Relaxed structures from a DFT study of Cl substituting for Co at the coincidence interface of B20 CoSi(001) with N-terminated TiN(111)

They can include metastable forms and reference structures, such as a clean host or a free molecule. Learned potentials proposed many of the starting structures, and made any amorphous part.

A slab (ClCo71N60Si72Ti45, net moment 1 μB), relaxed in r2SCAN with the first 54 atoms held:
249
Lattice="8.7644 0 0 -4.3822 13.1466 0 0 0 33.54" pbc="T T F"
Ti 0.09 1.75 12.358
Ti 4.493 4.379 12.439
Ti 5.977 6.956 12.363
Ti 0.124 12.297 12.391
Ti 3.074 1.722 12.526
Ti 6.015 1.684 12.485
Ti -1.369 4.309 12.524
Ti 1.597 4.384 12.499
Ti 3.064 6.923 12.493
Ti 0.034 7.047 12.517
Ti 1.582 9.596 12.526
Ti 4.477 9.56 12.533
Ti -2.784 12.291 12.535
Ti -1.312 9.662 12.608
Ti 3.059 12.15 12.653
N 1.532 2.603 13.435
N 5.948 5.239 13.408
N 1.576 13.132 13.424
N 3.077 0.031 13.474
N 4.574 2.638 13.506
N 7.462 2.602 13.509
N 3.011 5.203 13.504
N 0.084 5.272 13.478
N 4.559 7.703 13.53
N 0.142 0.105 13.58
N -1.406 7.953 13.558
N 3.033 10.432 13.644
N 0.186 10.664 13.57
N 1.567 7.877 13.677
N -2.846 10.471 13.704
Co 2.188 0.262 15.104
Si 5.294 2.733 15.118
Si 1.304 2.799 15.143
Si 5.327 7.133 15.095
Co -2.133 9.058 15.113
Co 2.132 9.245 15.105
Si 0.887 11.247 15.142
Co 6.234 0.248 15.21
Si -0.209 4.94 15.222
Co 2.172 4.979 15.244
Co 6.237 5.01 15.233
Si 1.281 7.085 15.272
Si -3.098 11.272 15.275
Si 8.546 0.301 15.36
Co 7.627 2.656 15.5
Co 3.392 11.308 16.004
Si 4.17 0.264 16.083
Si 4.188 4.735 16.123
Si -0.113 9.065 16.114
Si 4.215 9.076 16.132
Co -0.956 6.961 16.166
Co 3.294 2.582 16.253
Co 3.347 6.999 16.317
Co -1.056 11.274 16.318
N 0.122 0.021 6.531
N 3.042 0.026 6.529
N 5.964 0.025 6.524
N 1.582 2.661 6.504
N 4.502 2.661 6.503
N 7.426 2.661 6.5
N 0.123 5.304 6.514
N 3.039 5.304 6.512
N 5.963 5.306 6.503
N -1.339 7.935 6.531
N 1.583 7.93 6.54
N 4.499 7.934 6.536
N -2.802 10.549 6.55
N 0.122 10.549 6.544
N 3.043 10.546 6.552
Ti 1.579 0.946 7.276
Ti 4.505 0.944 7.272
Ti 7.427 0.946 7.271
Ti 0.122 3.581 7.26
Ti 3.042 3.582 7.263
Ti 5.963 3.582 7.252
Ti -1.34 6.212 7.279
Ti 1.581 6.21 7.294
Ti 4.503 6.208 7.28
Ti -2.804 8.829 7.312
Ti 0.123 8.83 7.309
Ti 3.042 8.832 7.323
Ti -1.34 11.456 7.306
Ti 1.583 11.458 7.309
Ti 4.502 11.454 7.323
N 0.121 1.744 8.816
N 3.042 1.745 8.82
N 5.964 1.741 8.814
N -1.342 4.372 8.8
N 1.583 4.37 8.813
N 4.5 4.38 8.802
N 0.119 7.014 8.837
N 3.034 7.011 8.837
N 5.969 7.016 8.82
N 0.123 12.251 8.842
N 3.047 12.251 8.844
N -1.337 9.64 8.859
N 1.577 9.632 8.869
N 4.504 9.639 8.858
N -2.802 12.255 8.854
Ti 3.028 0 9.935
Ti 1.578 2.637 9.912
Ti 4.504 2.636 9.935
Ti 7.42 2.666 9.882
Ti 3.038 5.276 9.928
Ti 5.96 5.293 9.919
Ti 1.61 13.14 9.945
Ti 0.119 5.291 9.973
Ti -1.337 7.916 9.954
Ti 1.584 7.895 10.007
Ti 4.485 7.901 9.986
Ti -2.807 10.496 10.02
Ti 0.127 10.52 9.97
Ti 3.053 10.496 10.022
Ti -4.267 13.12 9.984
N 0.106 3.502 11.142
N 5.969 3.494 11.139
N 1.592 0.863 11.187
N 4.505 0.898 11.166
N 7.428 0.865 11.156
N 3.038 3.496 11.169
N -1.326 6.144 11.161
N 1.559 6.131 11.203
N 4.488 6.108 11.163
N -2.799 8.778 11.224
N 0.11 8.78 11.246
N -1.351 11.396 11.216
N 1.608 11.383 11.21
N 3.036 8.729 11.258
N 4.5 11.371 11.272
Co 1.008 1.594 17.076
Co 5.558 1.697 17.28
Si 6.506 3.891 17.303
Si 1.959 3.913 17.41
Co 1.144 6.013 17.409
Si -2.329 8.253 17.445
Co -3.234 10.38 17.393
Co 1.187 10.422 17.411
Si 2.046 12.642 17.382
Si -2.4 12.692 17.405
Co 5.551 6.048 17.46
Si 2.024 8.308 17.489
Si 7.749 1.696 18.06
Si -0.957 6.024 18.232
Si 3.408 1.667 18.257
Co 4.329 3.82 18.328
Si 3.412 6.056 18.331
Si -0.955 10.437 18.34
Si 3.387 10.484 18.253
Co -0.091 12.608 18.333
Co 4.275 12.585 18.308
Co -0.116 3.78 18.352
Co -0.087 8.189 18.352
Co 4.3 8.218 18.367
Co 6.481 0.382 19.544
Co 2.059 0.378 19.567
Si 1.198 2.48 19.613
Si 5.617 2.483 19.594
Co 2.074 4.722 19.587
Co 6.479 4.722 19.558
Co -2.297 9.122 19.61
Co 2.083 9.14 19.62
Si -3.172 11.277 19.645
Si 1.221 11.288 19.646
Si 1.216 6.872 19.664
Si 5.611 6.879 19.668
Si 8.598 0.331 20.431
Si 4.223 0.324 20.452
Co 3.341 2.544 20.482
Co 7.722 2.559 20.492
Si -0.152 4.684 20.465
Si 4.226 4.68 20.467
Co -1.024 6.916 20.521
Co 3.353 6.925 20.526
Si -0.156 9.071 20.483
Si 4.223 9.084 20.481
Co -1.027 11.326 20.519
Co 3.355 11.328 20.508
Co 1.154 1.637 21.787
Co 5.553 1.632 21.768
Si 2.026 3.861 21.84
Si 6.415 3.864 21.84
Co 1.163 6.006 21.8
Co 5.549 6.001 21.786
Si -2.343 8.251 21.846
Si 2.038 8.254 21.845
Co -3.217 10.401 21.788
Co 1.162 10.408 21.791
Si -2.351 12.649 21.83
Si 2.041 12.651 21.829
Si 3.404 1.686 22.639
Si 7.787 1.685 22.647
Si 3.41 10.448 22.643
Co -0.114 3.819 22.716
Co 4.27 3.817 22.699
Si -0.97 6.056 22.661
Si 3.409 6.052 22.655
Co -0.1 8.21 22.707
Co 4.278 8.2 22.709
Si -0.977 10.453 22.65
Co -0.105 12.602 22.7
Co 4.278 12.597 22.689
Co 2.096 0.38 23.974
Co 6.487 0.376 23.984
Si 5.577 2.492 24.038
Co 2.085 4.747 23.982
Co 6.465 4.745 23.98
Co -2.283 9.133 23.981
Co 2.102 9.137 23.974
Si -3.172 11.273 24.041
Si 1.214 11.287 24.042
Si 1.193 2.52 24.077
Si 1.205 6.889 24.055
Si 5.589 6.888 24.061
Si 8.626 0.293 24.834
Si -0.156 9.092 24.842
Si 4.227 0.313 24.865
Co 3.341 2.525 24.887
Co 7.717 2.565 24.924
Si -0.187 4.672 24.92
Si 4.199 4.689 24.871
Co -1.047 6.926 24.871
Co 3.344 6.905 24.877
Si 4.23 9.061 24.861
Co -1.041 11.314 24.86
Co 3.352 11.285 24.853
Co 1.129 5.97 26.143
Co -3.172 10.358 26.143
Co 1.216 10.377 26.136
Co 1.178 1.616 26.17
Co 5.585 1.612 26.182
Si 6.347 3.833 26.248
Co 5.616 5.971 26.176
Si 1.972 3.838 26.403
Si -2.293 8.229 26.441
Si 2.085 8.213 26.422
Si -2.302 12.596 26.432
Si 2.064 12.561 26.393
Co -0.091 8.219 26.931
Co 4.274 12.5 26.932
Si 7.788 1.446 26.955
Si 3.408 1.595 27.046
Co 4.203 3.786 27
Si 3.391 5.987 27.037
Co 4.268 8.143 26.985
Si 3.445 10.348 27.012
Si -0.934 10.383 27.011
Co -0.119 12.55 26.985
Si -0.933 6.133 27.172
Cl -1.073 5.529 29.184
